Relaxed structures from a DFT study of interstitial Na at the inversion domain boundary of the type IDB* on (10-10) in GaN (P63mc)

They can include metastable forms and reference structures, such as a clean host or a free molecule. Learned potentials proposed many of the starting structures, and made any amorphous part.

A guest at one site (Ga144N144Na, charge +1), relaxed in r2SCAN:
289
Lattice="9.551 0 0 0 10.3685 0 0 0 33.1744" pbc="T T T"
N 6.368 3.2 0.843
Ga 6.368 5.154 0.84
N 0.002 3.195 0.868
N 3.183 3.195 0.868
Ga 0 5.15 0.852
Ga 3.185 5.15 0.852
N 0.002 8.38 0.867
N 3.183 8.38 0.866
N 6.368 8.384 0.861
Ga 0 10.331 0.855
Ga 3.185 10.331 0.855
Ga 6.368 10.333 0.856
Ga 4.786 2.554 1.746
Ga 7.95 2.554 1.745
N 1.592 0.599 1.79
N 4.775 0.604 1.79
N 7.961 0.604 1.79
Ga 1.592 2.55 1.773
N 1.592 5.782 1.784
N 4.78 5.794 1.772
N 7.956 5.794 1.772
Ga 1.592 7.736 1.77
Ga 4.779 7.746 1.769
Ga 7.957 7.746 1.769
N 1.592 3.171 3.639
N 4.822 3.215 3.586
N 7.914 3.215 3.586
Ga 1.592 5.134 3.606
Ga 4.799 5.169 3.597
Ga 7.936 5.169 3.597
N 1.592 8.372 3.625
N 4.776 8.377 3.62
N 7.96 8.377 3.62
Ga 1.592 10.315 3.605
Ga 4.778 10.329 3.618
Ga 7.957 10.329 3.618
Ga 6.368 2.54 4.541
Ga 3.274 2.615 4.475
Ga 9.462 2.615 4.475
N 3.188 5.771 4.516
N 9.548 5.771 4.516
Ga -0.001 7.713 4.513
Ga 3.185 7.713 4.513
Ga 6.368 7.742 4.54
N 3.187 0.612 4.576
N 6.368 0.593 4.553
N 9.549 0.612 4.576
N 6.368 5.79 4.556
Na 1.592 1.607 5.934
N 3.199 3.215 6.367
N 6.368 3.177 6.381
N 9.536 3.215 6.367
Ga 6.368 5.118 6.397
Ga 3.25 5.21 6.356
Ga 9.486 5.21 6.356
N 3.233 8.274 6.363
N 9.503 8.274 6.363
N 6.368 8.384 6.385
Ga 3.32 10.201 6.4
Ga 9.415 10.201 6.4
Ga 6.368 10.327 6.406
N 4.794 0.586 7.305
N 7.941 0.586 7.305
Ga 4.765 2.571 7.283
Ga 7.97 2.571 7.283
N 4.803 5.754 7.304
N 7.932 5.754 7.304
Ga 4.809 7.715 7.295
Ga 7.927 7.715 7.295
N 1.592 5.394 7.373
Ga 1.592 8.322 7.398
N 1.592 10.345 7.376
Ga 1.592 3.457 7.526
Ga 1.592 0.663 9.172
N 1.592 2.628 9.219
N 4.772 2.64 9.225
N 7.963 2.64 9.225
Ga 1.592 5.897 9.241
N 1.592 7.818 9.233
N 4.774 7.817 9.231
N 7.961 7.817 9.231
Ga 4.777 0.66 9.26
Ga 7.959 0.66 9.26
Ga 4.773 5.832 9.26
Ga 7.962 5.832 9.26
N 0.011 0.041 10.119
N 3.173 0.041 10.119
N 6.368 0.024 10.131
Ga 3.198 3.264 10.148
Ga 6.368 3.265 10.118
Ga 9.537 3.264 10.148
N 0.011 5.211 10.127
N 3.174 5.211 10.127
N 6.368 5.207 10.132
Ga 6.368 8.447 10.122
Ga 3.195 8.463 10.134
Ga 9.54 8.463 10.134
Ga 0.005 0.675 11.973
Ga 3.179 0.675 11.973
Ga 6.368 0.676 11.98
N 0.002 2.625 11.968
N 3.183 2.625 11.968
N 6.368 2.626 11.956
Ga 0.001 5.862 11.978
Ga 3.183 5.862 11.978
Ga 6.368 5.862 11.981
N 0.001 7.813 11.959
N 3.183 7.813 11.959
N 6.368 7.811 11.96
N 1.592 0.033 12.879
N 4.773 0.034 12.876
N 7.962 0.034 12.876
Ga 1.592 3.267 12.893
Ga 4.779 3.264 12.888
Ga 7.956 3.264 12.888
N 1.592 5.22 12.88
N 4.775 5.217 12.878
N 7.96 5.217 12.878
Ga 1.592 8.45 12.887
Ga 4.777 8.449 12.886
Ga 7.958 8.449 12.886
Ga 1.592 0.673 14.725
Ga 4.775 0.673 14.724
Ga 7.96 0.673 14.724
N 1.592 2.626 14.718
N 4.776 2.625 14.716
N 7.959 2.625 14.716
Ga 1.592 5.858 14.727
Ga 4.776 5.858 14.725
Ga 7.96 5.858 14.725
N 1.592 7.81 14.716
N 4.776 7.81 14.715
N 7.96 7.81 14.715
N 0 0.033 15.632
N 3.184 0.033 15.632
N 6.368 0.033 15.631
Ga 0 3.265 15.64
Ga 3.185 3.265 15.64
Ga 6.368 3.265 15.64
N 0 5.217 15.633
N 3.184 5.217 15.633
N 6.368 5.217 15.632
Ga 0 8.449 15.639
Ga 3.184 8.449 15.639
Ga 6.368 8.449 15.639
Ga 0 0.673 17.476
Ga 3.184 0.673 17.476
Ga 6.368 0.672 17.475
N 0 2.625 17.47
N 3.184 2.625 17.47
N 6.368 2.625 17.47
Ga 0 5.857 17.476
Ga 3.184 5.857 17.476
Ga 6.368 5.857 17.475
N 0 7.81 17.47
N 3.184 7.81 17.47
N 6.368 7.81 17.469
N 1.592 0.034 18.386
N 4.776 0.034 18.386
N 7.959 0.034 18.386
Ga 1.592 3.266 18.39
Ga 4.776 3.266 18.39
Ga 7.96 3.266 18.39
N 1.592 5.218 18.386
N 4.776 5.218 18.386
N 7.959 5.218 18.386
Ga 1.592 8.45 18.389
Ga 4.776 8.45 18.389
Ga 7.96 8.45 18.389
Ga 1.592 0.673 20.228
Ga 4.776 0.673 20.228
Ga 7.96 0.673 20.228
N 1.592 2.627 20.224
N 4.776 2.626 20.224
N 7.96 2.626 20.224
Ga 1.592 5.857 20.228
Ga 4.776 5.857 20.228
Ga 7.96 5.857 20.228
N 1.592 7.811 20.224
N 4.776 7.811 20.224
N 7.96 7.811 20.224
N 0 0.036 21.14
N 3.184 0.036 21.14
N 6.368 0.036 21.141
Ga 0 3.271 21.134
Ga 3.184 3.271 21.134
Ga 6.368 3.271 21.134
N 0 5.221 21.14
N 3.184 5.221 21.14
N 6.368 5.221 21.14
Ga 0 8.456 21.134
Ga 3.184 8.456 21.134
Ga 6.368 8.456 21.134
Ga 0 0.677 22.986
Ga 3.184 0.677 22.986
Ga 6.368 0.677 22.986
N 0 2.62 22.973
N 3.184 2.62 22.973
N 6.368 2.62 22.974
Ga 0 5.861 22.986
Ga 3.184 5.861 22.986
Ga 6.368 5.861 22.986
N 0 7.805 22.973
N 3.184 7.805 22.973
N 6.368 7.805 22.974
N 1.592 0.049 23.866
N 4.776 0.049 23.866
N 7.96 0.049 23.866
Ga 1.592 3.252 23.855
Ga 4.776 3.252 23.856
Ga 7.96 3.252 23.856
N 1.592 5.233 23.865
N 4.776 5.233 23.865
N 7.96 5.233 23.865
Ga 1.592 8.436 23.856
Ga 4.776 8.436 23.857
Ga 7.96 8.436 23.857
N 1.592 3.188 25.803
N 4.776 3.188 25.804
N 7.96 3.188 25.804
Ga 1.593 5.169 25.807
Ga 4.776 5.169 25.807
Ga 7.96 5.169 25.807
N 1.592 8.373 25.804
N 4.776 8.373 25.805
N 7.96 8.373 25.805
Ga 1.592 10.353 25.808
Ga 4.776 10.353 25.808
Ga 7.96 10.353 25.808
N 0.001 0.615 26.697
N 3.184 0.615 26.697
N 6.368 0.615 26.698
Ga 0.001 2.559 26.677
Ga 3.184 2.559 26.677
Ga 6.368 2.559 26.678
N 0.001 5.8 26.696
N 3.184 5.8 26.696
N 6.368 5.8 26.696
Ga 0.001 7.744 26.678
Ga 3.184 7.744 26.678
Ga 6.368 7.744 26.678
N 0.002 3.198 28.529
N 3.183 3.198 28.529
N 6.368 3.198 28.53
Ga 0.001 5.147 28.529
Ga 3.184 5.147 28.529
Ga 6.368 5.147 28.529
N 0.001 8.383 28.53
N 3.184 8.383 28.53
N 6.368 8.383 28.531
Ga 0.001 10.331 28.531
Ga 3.184 10.331 28.531
Ga 6.368 10.332 28.531
N 1.592 0.607 29.449
N 4.776 0.607 29.448
N 7.96 0.607 29.448
Ga 1.592 2.561 29.436
Ga 4.775 2.561 29.434
Ga 7.961 2.561 29.434
N 1.592 5.791 29.447
N 4.775 5.792 29.444
N 7.961 5.792 29.444
Ga 1.592 7.745 29.437
Ga 4.776 7.745 29.436
Ga 7.96 7.745 29.436
N 1.592 3.198 31.285
N 4.773 3.199 31.281
N 7.963 3.199 31.281
Ga 1.592 5.151 31.275
Ga 4.775 5.151 31.272
Ga 7.961 5.151 31.272
N 1.592 8.382 31.286
N 4.775 8.383 31.284
N 7.961 8.383 31.284
Ga 1.592 10.334 31.278
Ga 4.775 10.334 31.277
Ga 7.96 10.334 31.277
N 0.001 0.606 32.205
N 3.184 0.606 32.205
N 6.368 0.606 32.203
Ga 0.002 2.558 32.189
Ga 3.183 2.558 32.189
Ga 6.368 2.558 32.176
N 0.001 5.789 32.201
N 3.184 5.789 32.201
N 6.368 5.793 32.193
Ga 0.001 7.742 32.191
Ga 3.184 7.742 32.191
Ga 6.368 7.745 32.187

A guest at one site (Ga144N144Na, charge +1), relaxed in r2SCAN:
289
Lattice="9.551 0 0 0 10.3685 0 0 0 33.1744" pbc="T T T"
Ga 0 5.235 0.674
N 0 3.186 0.832
N 3.199 3.182 0.856
N 6.353 3.182 0.856
Ga 3.183 5.136 0.864
Ga 6.369 5.136 0.864
N 0 8.35 0.86
N 3.186 8.357 0.869
N 6.366 8.357 0.869
Ga 0 10.308 0.856
Ga 3.194 10.307 0.858
Ga 6.358 10.307 0.858
N 1.595 0.563 1.791
N 4.776 0.591 1.79
N 7.956 0.563 1.791
Ga 1.65 2.488 1.751
Ga 4.776 2.542 1.789
Ga 7.902 2.488 1.751
N 1.577 5.757 1.802
N 4.776 5.77 1.803
N 7.975 5.757 1.802
Ga 1.595 7.727 1.787
Ga 4.776 7.728 1.791
Ga 7.957 7.727 1.787
Na 0 4.204 2.703
N 1.619 3.188 3.649
N 4.776 3.186 3.635
N 7.933 3.188 3.649
Ga 4.776 5.135 3.64
N 1.597 8.355 3.636
N 4.776 8.389 3.625
N 7.955 8.355 3.636
Ga 1.598 10.314 3.642
Ga 4.776 10.338 3.633
Ga 7.954 10.314 3.642
Ga 1.742 5.237 3.737
Ga 7.809 5.237 3.737
N 0 5.761 4.542
N 0 0.567 4.561
N 3.184 0.588 4.561
N 6.368 0.588 4.561
Ga 0 2.489 4.623
Ga 3.194 2.533 4.567
Ga 6.357 2.533 4.567
N 3.26 5.828 4.622
N 6.291 5.827 4.622
Ga 0 7.729 4.558
Ga 3.206 7.78 4.574
Ga 6.346 7.78 4.574
N 0 3.198 6.413
N 3.187 3.203 6.397
N 6.365 3.203 6.397
Ga 0 5.143 6.42
N 0 8.375 6.392
N 3.187 8.395 6.409
N 6.364 8.395 6.409
Ga 0 10.316 6.43
Ga 3.185 10.337 6.426
Ga 6.366 10.337 6.426
Ga 3.199 5.143 6.466
Ga 6.352 5.143 6.466
N 1.59 0.593 7.292
N 4.776 0.597 7.296
N 7.962 0.593 7.292
Ga 1.598 2.572 7.303
Ga 4.776 2.572 7.3
Ga 7.953 2.572 7.303
N 1.59 5.775 7.292
N 4.776 5.781 7.329
N 7.961 5.775 7.292
Ga 1.593 7.757 7.295
Ga 4.776 7.764 7.311
Ga 7.958 7.757 7.295
N 1.594 2.641 9.234
N 4.776 2.643 9.234
N 7.958 2.641 9.234
N 1.592 7.826 9.229
N 4.776 7.832 9.243
N 7.959 7.826 9.229
Ga 1.592 0.66 9.251
Ga 4.776 0.661 9.253
Ga 7.96 0.66 9.251
Ga 1.591 5.846 9.253
Ga 7.961 5.846 9.253
Ga 4.776 5.853 9.276
N 0 0.028 10.125
N 3.183 0.031 10.126
N 6.369 0.031 10.126
Ga 0 3.269 10.121
Ga 3.184 3.27 10.124
Ga 6.367 3.27 10.124
N 0 5.213 10.126
N 3.18 5.214 10.132
N 6.372 5.214 10.132
Ga 0 8.453 10.12
Ga 3.181 8.457 10.125
Ga 6.37 8.457 10.125
Ga 0 0.681 11.974
Ga 3.184 0.682 11.975
Ga 6.368 0.682 11.975
N 0 2.63 11.957
N 3.184 2.63 11.96
N 6.368 2.63 11.96
Ga 0 5.865 11.976
Ga 3.181 5.866 11.98
Ga 6.37 5.866 11.98
N 0 7.814 11.957
N 3.183 7.815 11.96
N 6.369 7.815 11.96
N 1.592 0.036 12.875
N 4.776 0.036 12.875
N 7.96 0.036 12.875
Ga 1.592 3.266 12.881
Ga 4.776 3.267 12.881
Ga 7.96 3.266 12.881
N 1.59 5.22 12.878
N 4.776 5.221 12.876
N 7.961 5.22 12.878
Ga 1.591 8.451 12.881
Ga 4.776 8.451 12.88
Ga 7.96 8.451 12.881
Ga 1.592 0.676 14.719
Ga 4.776 0.676 14.719
Ga 7.96 0.676 14.719
N 1.592 2.628 14.712
N 4.776 2.628 14.713
N 7.96 2.628 14.712
Ga 1.591 5.86 14.72
Ga 4.776 5.86 14.72
Ga 7.96 5.86 14.72
N 1.592 7.812 14.713
N 4.776 7.812 14.712
N 7.96 7.812 14.713
N 0 0.035 15.628
N 3.184 0.035 15.628
N 6.368 0.035 15.628
Ga 0 3.267 15.632
Ga 3.184 3.267 15.632
Ga 6.368 3.267 15.632
N 0 5.219 15.63
N 3.184 5.219 15.628
N 6.368 5.219 15.628
Ga 0 8.451 15.633
Ga 3.184 8.451 15.632
Ga 6.368 8.451 15.632
Ga 0 0.674 17.468
Ga 3.184 0.674 17.468
Ga 6.368 0.674 17.468
N 0 2.627 17.465
N 3.184 2.627 17.465
N 6.368 2.627 17.465
Ga 0 5.859 17.468
Ga 3.184 5.859 17.468
Ga 6.368 5.859 17.468
N 0 7.811 17.466
N 3.184 7.811 17.465
N 6.368 7.811 17.465
N 1.592 0.035 18.381
N 4.776 0.035 18.381
N 7.96 0.035 18.381
Ga 1.592 3.267 18.381
Ga 4.776 3.267 18.381
Ga 7.96 3.267 18.381
N 1.592 5.219 18.381
N 4.776 5.219 18.381
N 7.959 5.219 18.381
Ga 1.592 8.452 18.381
Ga 4.776 8.452 18.381
Ga 7.96 8.452 18.381
Ga 1.592 0.674 20.219
Ga 4.776 0.674 20.219
Ga 7.96 0.674 20.219
N 1.592 2.627 20.218
N 4.776 2.627 20.218
N 7.96 2.627 20.218
Ga 1.592 5.858 20.219
Ga 4.776 5.858 20.218
Ga 7.96 5.858 20.219
N 1.592 7.812 20.218
N 4.776 7.812 20.218
N 7.96 7.812 20.218
N 0 0.037 21.135
N 3.184 0.037 21.134
N 6.368 0.037 21.134
Ga 0 3.272 21.124
Ga 3.184 3.272 21.124
Ga 6.368 3.272 21.124
N 0 5.221 21.134
N 3.184 5.221 21.133
N 6.368 5.221 21.133
Ga 0 8.457 21.125
Ga 3.184 8.457 21.124
Ga 6.368 8.457 21.124
Ga 0 0.677 22.977
Ga 3.184 0.677 22.976
Ga 6.368 0.677 22.976
N 0 2.62 22.966
N 3.184 2.62 22.966
N 6.368 2.62 22.966
Ga 0 5.862 22.976
Ga 3.184 5.862 22.974
Ga 6.368 5.862 22.974
N 0 7.805 22.967
N 3.184 7.805 22.967
N 6.368 7.805 22.967
Ga 1.592 3.252 23.845
Ga 4.776 3.251 23.843
Ga 7.96 3.252 23.845
Ga 1.592 8.437 23.847
Ga 4.776 8.437 23.845
Ga 7.96 8.437 23.847
N 1.592 0.049 23.86
N 4.776 0.049 23.859
N 7.96 0.049 23.86
N 1.592 5.233 23.857
N 4.776 5.232 23.854
N 7.959 5.233 23.857
N 1.592 3.187 25.796
N 4.776 3.187 25.794
N 7.96 3.187 25.796
Ga 1.593 5.168 25.795
Ga 4.776 5.168 25.79
Ga 7.959 5.168 25.795
N 1.593 8.372 25.798
N 4.776 8.372 25.795
N 7.959 8.372 25.798
Ga 1.592 10.352 25.799
Ga 4.776 10.352 25.797
Ga 7.96 10.352 25.799
N 0 0.613 26.692
N 3.185 0.613 26.691
N 6.367 0.613 26.691
Ga 0 2.557 26.666
Ga 3.185 2.557 26.664
Ga 6.367 2.557 26.664
N 0 5.799 26.685
N 3.187 5.799 26.683
N 6.365 5.799 26.683
Ga 0 7.742 26.667
Ga 3.186 7.742 26.666
Ga 6.366 7.742 26.666
N 0 3.195 28.522
N 3.186 3.194 28.52
N 6.366 3.194 28.52
Ga 0 5.144 28.512
Ga 3.191 5.142 28.51
Ga 6.361 5.142 28.51
N 0.001 8.378 28.524
N 3.187 8.379 28.522
N 6.365 8.379 28.522
Ga 0 10.328 28.522
Ga 3.186 10.328 28.521
Ga 6.366 10.328 28.521
N 1.593 0.603 29.441
N 4.776 0.6 29.445
N 7.959 0.603 29.441
Ga 1.594 2.554 29.421
Ga 4.776 2.554 29.425
Ga 7.958 2.554 29.421
N 1.6 5.788 29.42
N 4.776 5.785 29.444
N 7.952 5.788 29.42
Ga 1.596 7.743 29.422
Ga 4.776 7.74 29.431
Ga 7.956 7.743 29.422
Ga 1.618 5.138 31.232
Ga 7.934 5.138 31.232
N 1.595 3.188 31.275
N 4.776 3.191 31.274
N 7.957 3.188 31.275
Ga 4.776 5.142 31.273
N 1.604 8.382 31.273
N 4.776 8.37 31.284
N 7.948 8.382 31.273
Ga 1.6 10.331 31.268
Ga 4.776 10.323 31.273
Ga 7.952 10.331 31.268
N 0 5.823 32.089
N 0 0.585 32.2
N 3.186 0.594 32.206
N 6.366 0.594 32.206
Ga 0 2.536 32.171
Ga 3.19 2.546 32.181
Ga 6.362 2.546 32.181
N 3.18 5.776 32.205
N 6.372 5.776 32.205
Ga 3.185 7.732 32.192
Ga 6.367 7.732 32.192
Ga 0 7.778 32.159

A guest at one site (Ga144N144Na, charge +1), relaxed in r2SCAN:
289
Lattice="9.551 0 0 0 10.3685 0 0 0 33.1744" pbc="T T T"
Ga 3.183 5.15 0.843
Ga 6.375 5.149 0.842
Ga 9.541 5.148 0.842
N 3.183 3.197 0.859
N 6.37 3.196 0.856
N 9.547 3.196 0.856
N 3.183 8.381 0.862
N 6.371 8.381 0.859
N 9.546 8.381 0.859
Ga 3.183 10.333 0.854
Ga 6.369 10.333 0.853
Ga 9.547 10.333 0.853
N 1.589 0.604 1.778
N 4.776 0.604 1.778
N 7.958 0.602 1.786
Ga 1.588 2.554 1.756
Ga 4.778 2.554 1.756
Ga 7.958 2.555 1.765
N 1.582 5.79 1.756
N 4.783 5.79 1.756
N 7.958 5.786 1.787
Ga 1.586 7.743 1.759
Ga 4.779 7.743 1.76
Ga 7.958 7.739 1.771
N 1.586 3.193 3.606
N 4.781 3.193 3.606
N 7.959 3.195 3.613
Ga 1.564 5.144 3.569
Ga 4.803 5.144 3.569
Ga 7.959 5.149 3.621
N 1.579 8.386 3.608
N 4.788 8.386 3.608
N 7.959 8.373 3.623
Ga 1.583 10.336 3.607
Ga 4.784 10.336 3.607
Ga 7.959 10.328 3.615
N 3.183 5.825 4.418
N 3.183 0.59 4.537
N 6.368 0.597 4.548
N 9.549 0.597 4.548
Ga 3.183 2.539 4.487
Ga 6.374 2.547 4.511
Ga 9.544 2.547 4.511
Ga -0.001 7.729 4.524
Ga 6.368 7.729 4.524
Ga 3.184 7.776 4.483
N 0.007 5.777 4.551
N 6.36 5.778 4.551
Ga 3.184 5.243 6.184
N 3.184 3.205 6.323
N 6.375 3.194 6.366
N 9.544 3.194 6.365
Ga 0.011 5.144 6.401
Ga 6.357 5.144 6.401
N 0.001 8.368 6.378
N 3.184 8.366 6.359
N 6.367 8.368 6.378
Ga 3.184 10.308 6.373
Ga 6.38 10.309 6.384
Ga 9.539 10.309 6.384
Ga 1.558 2.488 7.193
Ga 4.81 2.488 7.193
N 1.592 0.552 7.281
N 4.776 0.552 7.281
N 7.959 0.584 7.281
Ga 7.959 2.566 7.263
N 1.631 5.759 7.29
N 4.736 5.759 7.29
N 7.959 5.762 7.286
Ga 7.96 7.746 7.268
Ga 1.595 7.752 7.262
Ga 4.773 7.751 7.262
Na 3.184 4.207 8.249
Ga 1.595 0.663 9.236
Ga 4.772 0.663 9.236
Ga 7.96 0.669 9.23
N 1.631 2.655 9.208
N 4.736 2.655 9.208
N 7.959 2.652 9.211
Ga 7.959 5.848 9.235
N 7.959 7.83 9.216
N 1.592 7.862 9.216
N 4.776 7.862 9.216
Ga 1.558 5.927 9.305
Ga 4.809 5.926 9.305
N 0.001 0.046 10.12
N 3.184 0.048 10.139
N 6.367 0.046 10.12
Ga 0.011 3.271 10.097
Ga 6.357 3.27 10.097
N 6.374 5.22 10.132
N 9.544 5.22 10.132
Ga 3.184 8.475 10.125
Ga 6.38 8.473 10.114
Ga 9.539 8.473 10.114
N 3.184 5.21 10.175
Ga 3.183 3.171 10.314
N 0.006 2.637 11.947
N 6.36 2.637 11.947
N 6.368 7.817 11.95
N 9.549 7.817 11.95
Ga 3.183 0.638 12.015
Ga -0.001 0.685 11.973
Ga 6.367 0.685 11.973
Ga 3.183 5.875 12.011
Ga 6.373 5.867 11.987
Ga 9.544 5.868 11.987
N 3.183 7.824 11.961
N 3.183 2.589 12.08
N 1.579 0.029 12.89
N 4.788 0.029 12.89
N 7.959 0.041 12.874
Ga 1.564 3.271 12.929
Ga 4.803 3.271 12.929
Ga 7.959 3.266 12.877
N 1.586 5.222 12.892
N 4.781 5.222 12.892
N 7.959 5.219 12.885
Ga 1.583 8.447 12.891
Ga 4.783 8.446 12.891
Ga 7.959 8.455 12.883
Ga 1.586 0.672 14.738
Ga 4.779 0.672 14.738
Ga 7.958 0.675 14.726
N 1.582 2.624 14.742
N 4.783 2.624 14.742
N 7.958 2.628 14.711
Ga 1.588 5.86 14.741
Ga 4.777 5.86 14.741
Ga 7.958 5.86 14.733
N 1.589 7.81 14.719
N 4.776 7.81 14.719
N 7.958 7.812 14.712
N 3.182 0.034 15.636
N 6.371 0.033 15.639
N 9.545 0.033 15.638
N 3.182 5.217 15.639
N 6.369 5.218 15.641
N 9.546 5.218 15.641
Ga 3.182 8.45 15.644
Ga 6.369 8.45 15.645
Ga 9.547 8.45 15.645
Ga 3.182 3.265 15.654
Ga 6.375 3.266 15.656
Ga 9.541 3.266 15.656
Ga 3.182 0.672 17.484
Ga 6.367 0.672 17.484
Ga 9.547 0.672 17.484
N 3.182 2.624 17.479
N 6.369 2.624 17.48
N 9.545 2.624 17.48
Ga 3.182 5.857 17.485
Ga 6.367 5.858 17.486
Ga 9.548 5.858 17.486
N 3.182 7.81 17.472
N 6.366 7.81 17.473
N 9.548 7.81 17.473
N 1.589 0.033 18.389
N 4.774 0.033 18.389
N 7.957 0.032 18.393
Ga 1.589 3.265 18.399
Ga 4.774 3.265 18.399
Ga 7.957 3.266 18.404
N 1.589 5.217 18.391
N 4.774 5.217 18.391
N 7.957 5.218 18.394
Ga 1.589 8.45 18.395
Ga 4.774 8.45 18.395
Ga 7.957 8.45 18.397
Ga 1.589 0.671 20.234
Ga 4.773 0.671 20.234
Ga 7.956 0.671 20.237
N 1.589 2.625 20.229
N 4.773 2.625 20.229
N 7.956 2.624 20.233
Ga 1.589 5.856 20.235
Ga 4.773 5.856 20.235
Ga 7.956 5.856 20.237
N 1.589 7.809 20.226
N 4.773 7.809 20.226
N 7.956 7.809 20.228
N 3.181 0.034 21.143
N 6.364 0.034 21.144
N 9.549 0.034 21.144
Ga 3.181 3.269 21.14
Ga 6.364 3.27 21.142
Ga 9.549 3.27 21.142
N 3.181 5.218 21.143
N 6.364 5.218 21.144
N 9.549 5.219 21.144
Ga 3.181 8.454 21.139
Ga 6.364 8.454 21.14
Ga 9.549 8.454 21.14
Ga 3.181 0.674 22.991
Ga 6.364 0.674 22.992
Ga 9.548 0.674 22.992
N 3.181 2.617 22.976
N 6.364 2.617 22.977
N 9.548 2.617 22.977
Ga 3.181 5.858 22.991
Ga 6.364 5.858 22.992
Ga 9.548 5.858 22.992
N 3.181 7.802 22.975
N 6.364 7.802 22.976
N 9.548 7.802 22.976
N 1.589 0.045 23.867
N 4.772 0.045 23.867
N 7.956 0.045 23.867
Ga 1.589 3.249 23.861
Ga 4.772 3.249 23.861
Ga 7.956 3.249 23.861
N 1.589 5.229 23.867
N 4.772 5.229 23.867
N 7.956 5.229 23.867
Ga 1.589 8.433 23.86
Ga 4.772 8.433 23.86
Ga 7.956 8.433 23.86
N 1.589 3.185 25.805
N 4.772 3.185 25.805
N 7.956 3.185 25.805
Ga 1.589 5.166 25.811
Ga 4.772 5.166 25.811
Ga 7.956 5.166 25.811
N 1.589 8.37 25.805
N 4.772 8.37 25.805
N 7.956 8.37 25.805
Ga 1.589 10.35 25.811
Ga 4.772 10.35 25.811
Ga 7.956 10.35 25.811
N 3.181 0.613 26.697
N 6.364 0.613 26.696
N 9.548 0.613 26.696
Ga 3.181 2.556 26.681
Ga 6.364 2.556 26.68
Ga 9.548 2.556 26.68
N 3.181 5.797 26.696
N 6.364 5.798 26.695
N 9.548 5.798 26.695
Ga 3.181 7.741 26.681
Ga 6.364 7.741 26.68
Ga 9.548 7.741 26.68
N 3.181 3.196 28.529
N 6.364 3.196 28.528
N 9.549 3.196 28.528
Ga 3.181 5.145 28.532
Ga 6.364 5.145 28.53
Ga 9.549 5.145 28.53
N 3.181 8.381 28.529
N 6.364 8.381 28.528
N 9.549 8.381 28.528
Ga 3.181 10.329 28.533
Ga 6.364 10.329 28.532
Ga 9.549 10.329 28.532
N 1.589 0.605 29.446
N 4.773 0.605 29.446
N 7.957 0.605 29.444
Ga 1.589 2.559 29.437
Ga 4.773 2.559 29.437
Ga 7.957 2.558 29.435
N 1.589 5.79 29.443
N 4.773 5.79 29.443
N 7.957 5.79 29.439
Ga 1.589 7.743 29.438
Ga 4.773 7.743 29.438
Ga 7.957 7.744 29.435
N 1.59 3.197 31.281
N 4.774 3.197 31.281
N 7.957 3.197 31.278
Ga 1.589 5.15 31.273
Ga 4.775 5.15 31.273
Ga 7.957 5.149 31.268
N 1.589 8.382 31.283
N 4.774 8.382 31.283
N 7.957 8.382 31.279
Ga 1.59 10.334 31.277
Ga 4.774 10.334 31.277
Ga 7.957 10.334 31.275
N 3.182 0.605 32.2
N 6.366 0.605 32.199
N 9.548 0.605 32.199
Ga 3.182 2.558 32.187
Ga 6.367 2.557 32.186
Ga 9.548 2.557 32.186
N 3.182 5.79 32.193
N 6.369 5.79 32.192
N 9.545 5.79 32.192
Ga 3.182 7.743 32.188
Ga 6.368 7.743 32.188
Ga 9.547 7.743 32.188
